Relaxed structures from a DFT study of Ni on Rh's site at the 1/2⟨110⟩ 60° dislocation in Rh (Fm-3m)

They can include metastable forms and reference structures, such as a clean host or a free molecule. Learned potentials proposed many of the starting structures, and made any amorphous part.

The defect in the dipole's cell (NiRh629), relaxed in PBEsol with the first 420 atoms held:
630
Lattice="40.6923 0 -0.6684 1.2043 26.2167 0.6924 0 0 8.0214" pbc="T T T"
Rh 39.639 9.877 -0.299
Rh 25.884 3.016 -0.175
Rh 21.156 3.115 -0.21
Rh 22.783 5.244 -0.15
Rh 38.204 7.618 -0.202
Rh 35.098 9.699 -0.171
Rh 36.579 11.949 -0.233
Rh 33.828 0.95 -0.06
Rh 30.61 3.037 -0.112
Rh 35.337 3.162 -0.056
Rh 27.461 5.187 -0.125
Rh 32.133 5.243 -0.098
Rh 36.815 5.379 -0.078
Rh 24.398 7.395 -0.107
Rh 29.011 7.377 -0.102
Rh 19.806 7.525 -0.113
Rh 33.62 7.463 -0.122
Rh 38.6 1.124 0.007
Rh 40.088 3.338 0.003
Rh 2.021 7.829 0.24
Rh 0.868 5.543 0.703
Rh 36.815 22.917 0.705
Rh 38.303 25.131 0.701
Rh 2.701 1.299 0.774
Rh 40.088 20.876 0.786
Rh 41.566 23.092 0.764
Rh 7.524 1.367 0.937
Rh 4.237 3.482 0.891
Rh 40.325 14.306 0.942
Rh 38.699 18.637 0.91
Rh 17.13 1.117 1.041
Rh 12.33 1.321 1.006
Rh 9.119 3.534 1.036
Rh 40.47 7.722 1.049
Rh 38.845 12.043 1.031
Rh 37.264 16.377 1.008
Rh 23.523 3.05 1.142
Rh 18.78 3.206 1.115
Rh 13.991 3.427 1.091
Rh 5.761 5.64 1.101
Rh 37.373 9.78 1.11
Rh 35.793 14.118 1.095
Rh 31.446 0.884 1.229
Rh 28.246 3.013 1.191
Rh 25.124 5.201 1.198
Rh 29.797 5.202 1.227
Rh 20.435 5.313 1.179
Rh 34.471 5.305 1.249
Rh 15.682 5.508 1.171
Rh 10.679 5.668 1.161
Rh 22.096 7.448 1.227
Rh 26.704 7.371 1.234
Rh 31.317 7.41 1.23
Rh 35.918 7.533 1.186
Rh 17.535 7.624 1.223
Rh 13.092 7.872 1.235
Rh 32.817 9.634 1.207
Rh 34.31 11.87 1.167
Rh 36.211 1.033 1.312
Rh 32.972 3.09 1.255
Rh 37.709 3.246 1.306
Rh 39.172 5.462 1.281
Rh 8.712 7.89 1.279
Rh 14.644 9.988 1.295
Rh 10.167 10.113 1.344
Rh 16.198 12.118 1.341
Rh 4.257 7.856 1.431
Rh 5.706 10.07 1.444
Rh 7.198 12.293 1.428
Rh 11.697 12.292 1.371
Rh 13.247 14.443 1.402
Rh 8.709 14.504 1.432
Rh 2.382 25.305 1.436
Rh 2.685 12.212 1.54
Rh 4.172 14.444 1.496
Rh 1.112 16.556 1.548
Rh 5.676 16.668 1.478
Rh 10.244 16.691 1.451
Rh 2.59 18.792 1.498
Rh 7.199 18.879 1.478
Rh 11.812 18.861 1.483
Rh 4.077 21.012 1.474
Rh 13.427 21.012 1.526
Rh 8.749 21.069 1.501
Rh 5.6 23.218 1.488
Rh 7.151 25.407 1.544
Rh 1.209 9.975 1.613
Rh 15.054 23.141 1.586
Rh 10.326 23.24 1.551
Rh 11.919 25.398 1.622
Rh 16.687 25.248 1.658
Rh 35.906 25.035 1.999
Rh 0.304 1.219 2.051
Rh 1.797 3.434 2.077
Rh 37.731 20.793 2.1
Rh 39.194 23.009 2.075
Rh 40.692 25.222 2.07
Rh 5.11 1.342 2.204
Rh 40.986 18.722 2.196
Rh 9.931 1.367 2.315
Rh 6.673 3.512 2.323
Rh 3.327 5.594 2.303
Rh 41.111 12.137 2.288
Rh 39.531 16.474 2.272
Rh 36.434 18.532 2.334
Rh 14.732 1.227 2.363
Rh 16.392 3.313 2.441
Rh 11.568 3.517 2.406
Rh 39.639 9.877 2.374
Rh 36.579 11.949 2.441
Rh 38.059 14.212 2.351
Rh 25.884 3.016 2.499
Rh 21.156 3.115 2.464
Rh 22.783 5.244 2.524
Rh 27.461 5.187 2.549
Rh 18.073 5.403 2.511
Rh 13.223 5.612 2.504
Rh 8.193 5.663 2.482
Rh 38.204 7.618 2.472
Rh 35.098 9.699 2.502
Rh 33.828 0.95 2.613
Rh 30.61 3.037 2.562
Rh 35.337 3.162 2.617
Rh 32.133 5.243 2.576
Rh 36.815 5.379 2.596
Rh 24.398 7.395 2.567
Rh 29.011 7.377 2.572
Rh 19.806 7.525 2.561
Rh 33.62 7.463 2.552
Rh 15.296 7.746 2.563
Rh 10.905 7.923 2.589
Rh 16.886 9.868 2.619
Rh 38.6 1.124 2.681
Rh 40.088 3.338 2.677
Rh 6.492 7.859 2.666
Rh 7.936 10.096 2.723
Rh 12.404 10.082 2.652
Rh 13.949 12.223 2.691
Rh 9.446 12.31 2.731
Rh 4.946 12.263 2.812
Rh 6.442 14.485 2.795
Rh 10.978 14.492 2.751
Rh 3.393 16.621 2.843
Rh 7.96 16.694 2.798
Rh 12.528 16.655 2.783
Rh 4.893 18.845 2.82
Rh 14.114 18.809 2.823
Rh 9.506 18.885 2.816
Rh 1.739 20.95 2.801
Rh 6.413 21.054 2.822
Rh 3.238 23.165 2.794
Rh 4.764 25.371 2.82
Rh 2.021 7.829 2.913
Rh 3.464 10.04 2.855
Rh 1.901 14.385 2.884
Rh 11.086 21.055 2.852
Rh 7.963 23.243 2.859
Rh 12.687 23.206 2.908
Rh 9.538 25.418 2.928
Rh 14.3 25.339 2.979
Rh 2.701 1.299 3.447
Rh 0.868 5.543 3.376
Rh 36.815 22.917 3.379
Rh 41.566 23.092 3.438
Rh 38.303 25.131 3.375
Rh 40.088 20.876 3.459
Rh 7.524 1.367 3.611
Rh 4.237 3.482 3.565
Rh 40.325 14.306 3.616
Rh 38.699 18.637 3.584
Rh 17.13 1.117 3.714
Rh 12.33 1.321 3.679
Rh 9.119 3.534 3.71
Rh 40.47 7.722 3.722
Rh 38.845 12.043 3.705
Rh 37.264 16.377 3.682
Rh 23.523 3.05 3.816
Rh 18.78 3.206 3.788
Rh 13.991 3.427 3.765
Rh 15.682 5.508 3.845
Rh 5.761 5.64 3.775
Rh 10.679 5.668 3.835
Rh 37.373 9.78 3.784
Rh 34.31 11.87 3.84
Rh 35.793 14.118 3.769
Rh 31.446 0.884 3.903
Rh 28.247 3.013 3.864
Rh 32.972 3.09 3.929
Rh 25.124 5.201 3.871
Rh 29.797 5.202 3.901
Rh 20.435 5.313 3.852
Rh 34.471 5.305 3.923
Rh 22.096 7.448 3.901
Rh 26.704 7.371 3.908
Rh 31.317 7.41 3.904
Rh 35.918 7.533 3.86
Rh 17.535 7.624 3.897
Rh 13.092 7.872 3.909
Rh 32.817 9.634 3.881
Rh 36.211 1.033 3.985
Rh 37.709 3.246 3.98
Rh 39.172 5.462 3.955
Rh 8.712 7.89 3.953
Rh 14.644 9.988 3.969
Rh 10.167 10.113 4.018
Rh 16.198 12.118 4.015
Rh 11.697 12.292 4.044
Rh 4.257 7.856 4.105
Rh 5.706 10.07 4.117
Rh 7.198 12.293 4.102
Rh 13.247 14.443 4.076
Rh 8.709 14.504 4.106
Rh 10.244 16.691 4.125
Rh 4.077 21.012 4.148
Rh 2.382 25.305 4.11
Rh 2.685 12.212 4.213
Rh 4.172 14.444 4.17
Rh 1.112 16.556 4.222
Rh 5.676 16.668 4.152
Rh 2.59 18.792 4.172
Rh 7.199 18.879 4.152
Rh 11.812 18.861 4.156
Rh 13.427 21.012 4.2
Rh 8.749 21.069 4.175
Rh 5.6 23.218 4.161
Rh 10.326 23.24 4.225
Rh 7.151 25.407 4.217
Rh 1.209 9.975 4.286
Rh 15.054 23.141 4.26
Rh 16.687 25.248 4.332
Rh 11.919 25.398 4.295
Rh 0.304 1.219 4.725
Rh 39.194 23.009 4.749
Rh 35.906 25.035 4.672
Rh 40.692 25.222 4.744
Rh 1.797 3.434 4.751
Rh 37.731 20.793 4.774
Rh 5.11 1.342 4.877
Rh 39.531 16.474 4.946
Rh 40.986 18.722 4.87
Rh 14.732 1.227 5.036
Rh 9.931 1.367 4.989
Rh 6.672 3.512 4.996
Rh 3.327 5.594 4.977
Rh 39.639 9.877 5.048
Rh 41.111 12.137 4.962
Rh 38.059 14.212 5.025
Rh 36.434 18.532 5.008
Rh 21.156 3.115 5.138
Rh 16.392 3.313 5.115
Rh 11.568 3.517 5.079
Rh 38.204 7.618 5.146
Rh 36.579 11.949 5.114
Rh 25.884 3.016 5.173
Rh 30.61 3.037 5.236
Rh 22.783 5.244 5.198
Rh 27.461 5.187 5.223
Rh 32.133 5.243 5.25
Rh 18.073 5.403 5.184
Rh 13.223 5.612 5.177
Rh 8.193 5.663 5.156
Rh 24.398 7.395 5.241
Rh 29.011 7.377 5.246
Rh 19.806 7.525 5.234
Rh 33.62 7.463 5.226
Rh 15.296 7.746 5.237
Rh 35.098 9.699 5.176
Rh 33.828 0.95 5.287
Rh 35.337 3.162 5.291
Rh 40.088 3.338 5.35
Rh 36.815 5.379 5.27
Rh 6.492 7.859 5.34
Rh 10.905 7.923 5.263
Rh 16.886 9.868 5.293
Rh 12.404 10.082 5.325
Rh 38.6 1.124 5.354
Rh 7.936 10.096 5.397
Rh 13.949 12.223 5.365
Rh 9.446 12.31 5.404
Rh 10.978 14.492 5.425
Rh 3.464 10.04 5.529
Rh 4.946 12.263 5.486
Rh 6.442 14.485 5.469
Rh 3.393 16.621 5.517
Rh 7.96 16.694 5.472
Rh 12.528 16.655 5.456
Rh 4.893 18.845 5.494
Rh 14.114 18.809 5.497
Rh 9.506 18.885 5.49
Rh 1.739 20.95 5.475
Rh 6.413 21.054 5.496
Rh 11.086 21.055 5.526
Rh 3.238 23.165 5.468
Rh 7.963 23.243 5.533
Rh 4.764 25.371 5.494
Rh 2.021 7.829 5.587
Rh 1.901 14.385 5.557
Rh 12.687 23.206 5.582
Rh 9.538 25.418 5.602
Rh 14.3 25.339 5.653
Rh 0.868 5.543 6.05
Rh 38.303 25.131 6.049
Rh 2.701 1.299 6.121
Rh 40.088 20.876 6.133
Rh 36.815 22.917 6.052
Rh 41.566 23.092 6.112
Rh 4.237 3.482 6.239
Rh 7.524 1.367 6.284
Rh 40.325 14.306 6.29
Rh 38.699 18.637 6.258
Rh 17.13 1.117 6.388
Rh 12.33 1.321 6.353
Rh 13.991 3.427 6.438
Rh 9.119 3.534 6.383
Rh 5.761 5.64 6.449
Rh 40.47 7.722 6.396
Rh 38.845 12.043 6.378
Rh 35.793 14.118 6.442
Rh 37.264 16.377 6.356
Rh 23.523 3.05 6.489
Rh 28.247 3.013 6.538
Rh 18.78 3.206 6.462
Rh 25.124 5.201 6.545
Rh 20.435 5.313 6.526
Rh 15.682 5.508 6.518
Rh 10.679 5.668 6.509
Rh 35.918 7.533 6.533
Rh 37.373 9.78 6.457
Rh 34.31 11.87 6.514
Rh 31.446 0.884 6.576
Rh 32.972 3.09 6.603
Rh 29.797 5.202 6.575
Rh 34.471 5.305 6.596
Rh 39.172 5.462 6.629
Rh 22.096 7.448 6.574
Rh 26.704 7.371 6.581
Rh 31.317 7.41 6.577
Rh 17.535 7.624 6.571
Rh 8.712 7.89 6.627
Rh 13.092 7.872 6.583
Rh 32.817 9.634 6.554
Rh 14.644 9.988 6.643
Rh 36.211 1.033 6.659
Rh 37.709 3.246 6.654
Rh 10.167 10.113 6.691
Rh 16.198 12.118 6.689
Rh 11.697 12.292 6.718
Rh 4.257 7.856 6.778
Rh 5.706 10.071 6.791
Rh 7.198 12.293 6.775
Rh 4.172 14.444 6.843
Rh 13.247 14.443 6.75
Rh 8.709 14.504 6.78
Rh 5.676 16.668 6.826
Rh 10.244 16.691 6.799
Rh 2.59 18.792 6.846
Rh 7.199 18.879 6.826
Rh 11.812 18.861 6.83
Rh 4.077 21.012 6.821
Rh 8.749 21.069 6.848
Rh 5.6 23.218 6.835
Rh 2.382 25.305 6.784
Rh 2.685 12.212 6.887
Rh 1.112 16.556 6.895
Rh 13.427 21.012 6.874
Rh 15.054 23.141 6.934
Rh 10.326 23.24 6.898
Rh 7.151 25.407 6.891
Rh 1.209 9.975 6.96
Rh 16.687 25.248 7.006
Rh 11.919 25.398 6.969
Rh 35.906 25.035 7.346
Rh 0.304 1.219 7.398
Rh 1.797 3.434 7.424
Rh 37.731 20.793 7.447
Rh 39.194 23.009 7.422
Rh 40.692 25.222 7.417
Rh 40.986 18.722 7.544
Rh 5.11 1.342 7.551
Rh 41.111 12.137 7.635
Rh 39.531 16.474 7.62
Rh 14.732 1.227 7.71
Rh 9.931 1.367 7.662
Rh 6.672 3.512 7.67
Rh 3.327 5.594 7.651
Rh 38.059 14.212 7.698
Rh 36.434 18.532 7.681
Rh 16.392 3.313 7.788
Rh 11.568 3.517 7.753
Rh 8.193 5.663 7.829
Rh 18.073 5.403 7.858
Rh 13.223 5.612 7.851
Rh 15.296 7.746 7.911
Rh 10.905 7.924 7.936
Rh 6.492 7.859 8.014
Rh 16.886 9.868 7.967
Rh 12.404 10.082 7.999
Rh 13.949 12.223 8.038
Rh 7.936 10.096 8.07
Rh 9.446 12.31 8.078
Rh 6.442 14.485 8.143
Rh 10.978 14.492 8.1
Rh 7.96 16.694 8.146
Rh 12.528 16.655 8.131
Rh 1.739 20.95 8.149
Rh 3.238 23.165 8.142
Rh 3.464 10.04 8.202
Rh 4.946 12.263 8.16
Rh 1.901 14.385 8.232
Rh 3.393 16.621 8.191
Rh 4.893 18.845 8.168
Rh 14.114 18.809 8.171
Rh 9.506 18.885 8.164
Rh 6.413 21.054 8.171
Rh 11.086 21.055 8.2
Rh 7.963 23.243 8.207
Rh 4.764 25.371 8.168
Rh 12.687 23.206 8.256
Rh 14.3 25.339 8.327
Rh 9.538 25.418 8.276
Rh 19.523 1.009 -0.281
Rh 29.056 0.846 -0.168
Rh 24.29 0.855 -0.244
Rh 33.526 14.043 -0.163
Rh 25.967 9.563 -0.075
Rh 30.535 9.587 -0.102
Rh 21.405 9.668 -0.067
Rh 27.503 11.748 -0.056
Rh 32.039 11.812 -0.119
Rh 29.013 13.962 -0.051
Rh 22.964 11.811 -0.026
Rh 24.517 13.961 0.007
Rh 26.037 16.151 0.026
Rh 23.179 18.385 0.124
Rh 27.463 18.368 0.082
Rh 25.509 20.55 0.209
Rh 30.442 20.614 0.28
Rh 27.077 22.709 0.342
Rh 22.217 22.828 0.288
Rh 23.878 24.929 0.375
Rh 28.678 24.882 0.44
Rh 31.968 22.772 0.487
Rh 33.507 24.954 0.603
Rh 35.34 20.711 0.675
Rh 26.67 0.835 1.123
Rh 21.911 0.914 1.073
Rh 34.185 18.427 1.139
Rh 31.265 13.993 1.238
Rh 32.743 16.216 1.197
Rh 23.683 9.599 1.267
Rh 28.251 9.561 1.252
Rh 19.139 9.758 1.275
Rh 25.233 11.759 1.298
Rh 29.769 11.771 1.255
Rh 20.701 11.897 1.321
Rh 26.766 13.946 1.316
Rh 28.27 16.163 1.326
Rh 22.265 14.033 1.36
Rh 17.769 14.257 1.384
Rh 23.814 16.169 1.4
Rh 19.336 16.393 1.431
Rh 14.81 16.591 1.443
Rh 29.703 18.395 1.379
Rh 25.314 18.313 1.483
Rh 20.947 18.515 1.477
Rh 16.415 18.732 1.49
Rh 18.135 20.853 1.541
Rh 22.968 20.637 1.551
Rh 28.001 20.585 1.573
Rh 24.639 22.722 1.647
Rh 19.817 22.944 1.61
Rh 32.875 20.659 1.75
Rh 29.529 22.738 1.73
Rh 26.275 24.882 1.738
Rh 21.477 25.029 1.69
Rh 31.096 24.91 1.848
Rh 34.409 22.819 1.974
Rh 24.289 0.855 2.43
Rh 19.524 1.008 2.393
Rh 35 16.281 2.439
Rh 29.057 0.846 2.506
Rh 33.526 14.043 2.511
Rh 25.967 9.564 2.598
Rh 30.534 9.588 2.572
Rh 21.405 9.667 2.608
Rh 22.964 11.811 2.648
Rh 27.5 11.757 2.618
Rh 32.039 11.812 2.554
Rh 29.013 13.965 2.622
Rh 30.501 16.186 2.607
Rh 31.938 18.4 2.626
Rh 18.447 12.004 2.667
Rh 24.517 13.957 2.681
Rh 20.017 14.142 2.711
Rh 15.514 14.362 2.73
Rh 26.051 16.127 2.707
Rh 21.576 16.271 2.758
Rh 17.081 16.502 2.776
Rh 23.133 18.383 2.819
Rh 27.504 18.355 2.774
Rh 18.704 18.635 2.827
Rh 25.519 20.575 2.905
Rh 20.523 20.748 2.881
Rh 15.775 20.942 2.872
Rh 17.429 23.05 2.936
Rh 30.437 20.611 2.953
Rh 27.084 22.712 3.018
Rh 22.217 22.828 2.961
Rh 23.881 24.924 3.048
Rh 19.079 25.14 3.01
Rh 28.681 24.884 3.115
Rh 31.966 22.77 3.161
Rh 35.341 20.711 3.349
Rh 33.506 24.954 3.277
Rh 21.911 0.914 3.747
Rh 26.67 0.835 3.796
Rh 34.185 18.427 3.812
Rh 23.683 9.599 3.941
Rh 28.251 9.562 3.925
Rh 19.139 9.758 3.949
Rh 29.769 11.771 3.928
Rh 31.265 13.993 3.912
Rh 32.743 16.216 3.869
Rh 25.234 11.758 3.973
Rh 20.701 11.897 3.994
Rh 26.766 13.942 3.997
Rh 22.265 14.033 4.034
Rh 28.273 16.16 4.006
Rh 17.769 14.258 4.058
Rh 23.814 16.168 4.076
Rh 19.336 16.394 4.107
Rh 14.81 16.591 4.116
Rh 25.319 18.301 4.118
Rh 29.703 18.398 4.075
Rh 20.948 18.518 4.174
Rh 16.415 18.732 4.163
Rh 22.965 20.639 4.221
Rh 27.997 20.582 4.248
Rh 18.136 20.853 4.214
Rh 24.643 22.719 4.327
Rh 19.817 22.944 4.284
Rh 32.879 20.661 4.424
Rh 29.525 22.736 4.404
Rh 26.275 24.88 4.412
Rh 21.478 25.029 4.363
Rh 31.094 24.909 4.522
Rh 34.411 22.82 4.648
Rh 24.29 0.855 5.104
Rh 19.524 1.009 5.066
Rh 35 16.281 5.112
Rh 29.054 0.845 5.18
Rh 30.534 9.588 5.245
Rh 32.039 11.812 5.228
Rh 33.526 14.043 5.185
Rh 25.967 9.563 5.272
Rh 21.405 9.668 5.282
Rh 27.503 11.748 5.292
Rh 22.964 11.81 5.321
Rh 18.448 12.005 5.341
Rh 29.014 13.961 5.298
Rh 30.502 16.184 5.283
Rh 31.947 18.4 5.298
Rh 24.516 13.959 5.355
Rh 20.018 14.145 5.384
Rh 15.513 14.362 5.404
Rh 26.043 16.14 5.387
Rh 21.583 16.277 5.433
Rh 17.08 16.502 5.45
Rh 23.186 18.391 5.512
Rh 27.461 18.372 5.476
Rh 18.692 18.635 5.502
Rh 15.775 20.942 5.545
Rh 25.476 20.528 5.594
Rh 30.441 20.613 5.627
Rh 20.52 20.751 5.555
Rh 22.217 22.829 5.635
Rh 17.429 23.05 5.61
Rh 27.067 22.702 5.691
Rh 23.879 24.929 5.722
Rh 19.079 25.14 5.683
Rh 31.968 22.771 5.835
Rh 28.676 24.88 5.789
Rh 35.341 20.711 6.023
Rh 33.507 24.954 5.951
Rh 21.911 0.915 6.42
Rh 26.669 0.834 6.47
Rh 32.744 16.216 6.544
Rh 34.186 18.427 6.487
Rh 23.683 9.599 6.615
Rh 28.251 9.56 6.599
Rh 19.139 9.759 6.623
Rh 25.234 11.762 6.647
Rh 29.769 11.77 6.603
Rh 31.265 13.992 6.586
Rh 20.704 11.903 6.668
Rh 26.766 13.941 6.669
Rh 22.267 14.036 6.708
Rh 17.769 14.258 6.732
Rh 23.821 16.165 6.747
Rh 28.268 16.16 6.677
Rh 29.704 18.398 6.737
Rh 19.338 16.395 6.78
Rh 14.809 16.59 6.79
Ni 25.321 18.299 6.817
Rh 20.948 18.519 6.835
Rh 16.412 18.732 6.837
Rh 22.968 20.638 6.899
Rh 28.006 20.588 6.923
Rh 18.136 20.853 6.889
Rh 24.636 22.723 6.998
Rh 19.817 22.945 6.958
Rh 21.478 25.029 7.037
Rh 32.88 20.661 7.098
Rh 29.53 22.738 7.078
Rh 26.273 24.881 7.086
Rh 31.095 24.91 7.196
Rh 34.412 22.82 7.322
Rh 35.001 16.28 7.786
Rh 18.448 12.005 8.014
Rh 30.501 16.185 7.955
Rh 31.947 18.399 7.97
Rh 20.019 14.144 8.058
Rh 15.513 14.362 8.078
Rh 21.583 16.276 8.103
Rh 17.08 16.502 8.123
Rh 18.692 18.635 8.174
Rh 20.521 20.751 8.229
Rh 15.775 20.942 8.219
Rh 17.43 23.05 8.284
Rh 19.079 25.14 8.358
